Relaxed crystal structures

Na6CoO4 (P63mc), relaxed in r2SCAN:
{"group": "P6_3mc", "cell": {"a": 7.532, "c": 5.808}, "sites": [["Na", "6c", 0.1424, 0.8576, 0], ["Na", "6c", 0.4633, 0.5367, 0.3328], ["Co", "2b", "1/3", "2/3", 0.7227], ["O", "2b", "1/3", "2/3", 0.0606], ["O", "6c", 0.1891, 0.8109, 0.6101]]}

Na6MnTe4 (P63mc), relaxed in r2SCAN:
{"group": "P6_3mc", "cell": {"a": 10.043, "c": 7.696}, "sites": [["Na", "6c", 0.1503, 0.8497, 0], ["Na", "6c", 0.4728, 0.5272, 0.3287], ["Mn", "2b", "1/3", "2/3", 0.708], ["Te", "2b", "1/3", "2/3", 0.0647], ["Te", "6c", 0.1844, 0.8156, 0.5988]]}

K6RuAs4 (P63mc), relaxed in r2SCAN:
{"group": "P6_3mc", "cell": {"a": 10.259, "c": 8.076}, "sites": [["K", "6c", 0.1463, 0.8537, 0], ["K", "6c", 0.4701, 0.5299, 0.3146], ["Ru", "2b", "1/3", "2/3", 0.703], ["As", "2b", "1/3", "2/3", -0.0053], ["As", "6c", 0.2062, 0.7938, 0.6112]]}

K6TcAs4 (P63mc), relaxed in r2SCAN:
{"group": "P6_3mc", "cell": {"a": 10.264, "c": 8.095}, "sites": [["K", "6c", 0.1454, 0.8546, 0], ["K", "6c", 0.4694, 0.5306, 0.3177], ["Tc", "2b", "1/3", "2/3", 0.7073], ["As", "2b", "1/3", "2/3", 0.0002], ["As", "6c", 0.2062, 0.7938, 0.6138]]}

K6TcAs3O (P63mc), relaxed in r2SCAN:
{"group": "P6_3mc", "cell": {"a": 10.842, "c": 6.369}, "sites": [["K", "6c", 0.135, 0.865, 0], ["K", "6c", 0.4567, 0.5433, 0.1429], ["Tc", "2b", "1/3", "2/3", 0.6532], ["O", "2b", "1/3", "2/3", 0.9373], ["As", "6c", 0.2117, 0.7883, 0.528]]}

K3Na3TcAs3O (P63mc), relaxed in r2SCAN:
{"group": "P6_3mc", "cell": {"a": 9.643, "c": 7.25}, "sites": [["Na", "6c", 0.1356, 0.8644, 0], ["K", "6c", 0.4535, 0.5465, 0.28], ["Tc", "2b", "1/3", "2/3", 0.7602], ["O", "2b", "1/3", "2/3", 1.0123], ["As", "6c", 0.1976, 0.8024, 0.6302]]}

K3Ba3CrAs4 (P63mc), relaxed in r2SCAN:
{"group": "P6_3mc", "cell": {"a": 10.374, "c": 8.026}, "sites": [["K", "6c", 0.1336, 0.8664, 0], ["Ba", "6c", 0.4741, 0.5259, 0.3264], ["Cr", "2b", "1/3", "2/3", 0.7107], ["As", "2b", "1/3", "2/3", 0.0286], ["As", "6c", 0.2016, 0.7984, 0.6104]]}

K3Ba3VAs4 (P63mc), relaxed in r2SCAN:
{"group": "P6_3mc", "cell": {"a": 10.44, "c": 8.001}, "sites": [["K", "6c", 0.1345, 0.8655, 0], ["Ba", "6c", 0.4733, 0.5267, 0.3285], ["V", "2b", "1/3", "2/3", 0.7132], ["As", "2b", "1/3", "2/3", 0.0332], ["As", "6c", 0.2012, 0.7988, 0.6091]]}

Na3Sr3VAs4 (P63mc), relaxed in r2SCAN:
{"group": "P6_3mc", "cell": {"a": 9.65, "c": 7.577}, "sites": [["Na", "6c", 0.1322, 0.8678, 0], ["Sr", "6c", 0.4743, 0.5257, 0.3367], ["V", "2b", "1/3", "2/3", 0.7186], ["As", "2b", "1/3", "2/3", 0.0488], ["As", "6c", 0.1906, 0.8094, 0.6165]]}

Na3Sr3FeAs4 (P63mc), relaxed in r2SCAN:
{"group": "P6_3mc", "cell": {"a": 9.55, "c": 7.557}, "sites": [["Na", "6c", 0.1322, 0.8678, 0], ["Sr", "6c", 0.4771, 0.5229, 0.333], ["Fe", "2b", "1/3", "2/3", 0.7096], ["As", "2b", "1/3", "2/3", 0.0412], ["As", "6c", 0.1913, 0.8087, 0.6153]]}

K6VAsTe3 (P63mc), relaxed in r2SCANh:
{"group": "P6_3mc", "cell": {"a": 10.911, "c": 8.202}, "sites": [["K", "6c", 0.1531, 0.8469, 0], ["K", "6c", 0.4704, 0.5296, 0.2975], ["V", "2b", "1/3", "2/3", 0.7179], ["As", "2b", "1/3", "2/3", 0.0056], ["Te", "6c", 0.1969, 0.8031, 0.5923]]}

K6VSbTe3 (P63mc), relaxed in r2SCAN:
{"group": "P6_3mc", "cell": {"a": 10.981, "c": 8.457}, "sites": [["K", "6c", 0.1486, 0.8514, 0], ["K", "6c", 0.4731, 0.5269, 0.3155], ["V", "2b", "1/3", "2/3", 0.7106], ["Sb", "2b", "1/3", "2/3", 0.0188], ["Te", "6c", 0.1968, 0.8032, 0.6016]]}

K6VBiTe3 (P63mc), relaxed in r2SCAN:
{"group": "P6_3mc", "cell": {"a": 11.015, "c": 8.507}, "sites": [["K", "6c", 0.1471, 0.8529, 0], ["K", "6c", 0.4738, 0.5262, 0.3199], ["V", "2b", "1/3", "2/3", 0.7083], ["Bi", "2b", "1/3", "2/3", 0.0231], ["Te", "6c", 0.1966, 0.8034, 0.6036]]}

K6CrSbTe3 (P63mc), relaxed in r2SCANh:
{"group": "P6_3mc", "cell": {"a": 11.044, "c": 8.315}, "sites": [["K", "6c", 0.1461, 0.8539, 0], ["K", "6c", 0.4767, 0.5233, 0.3128], ["Cr", "2b", "1/3", "2/3", 0.6951], ["Sb", "2b", "1/3", "2/3", 0.0134], ["Te", "6c", 0.1951, 0.8049, 0.5967]]}

K6TiTe4 (P63mc), relaxed in r2SCAN:
{"group": "P6_3mc", "cell": {"a": 11.069, "c": 8.417}, "sites": [["K", "6c", 0.1483, 0.8517, 0], ["K", "6c", 0.4734, 0.5266, 0.3203], ["Ti", "2b", "1/3", "2/3", 0.7005], ["Te", "2b", "1/3", "2/3", 0.0373], ["Te", "6c", 0.1924, 0.8076, 0.5981]]}

K6TiTe4 (P42/nmc), relaxed in r2SCAN:
{"group": "P4_2/nmc", "origin": 1, "cell": {"a": 10.808, "c": 8.107}, "sites": [["Ti", "2a", 0, 0, 0], ["K", "4d", 0, 0.5, 0.9045], ["K", "8f", 0.2889, 0.2889, 0], ["Te", "8g", 0, 0.2348, 0.1727]]}

K6TiTe4 (Pmn21), relaxed in r2SCAN:
{"group": "Pmn2_1", "cell": {"a": 10.972, "b": 9.63, "c": 8.516}, "sites": [["Ti", "2a", 0, 0.1606, 0.147], ["Te", "2a", 0, 0.8757, 0.2554], ["Te", "2a", 0, 0.1311, 0.8144], ["Te", "4b", 0.2111, 0.3158, 0.2319], ["K", "2a", 0, 0.7971, 0.6653], ["K", "4b", 0.2488, 0.3431, 0.8293], ["K", "2a", 0, 0.5491, 0.0455], ["K", "4b", 0.2317, 0.048, 0.501]]}
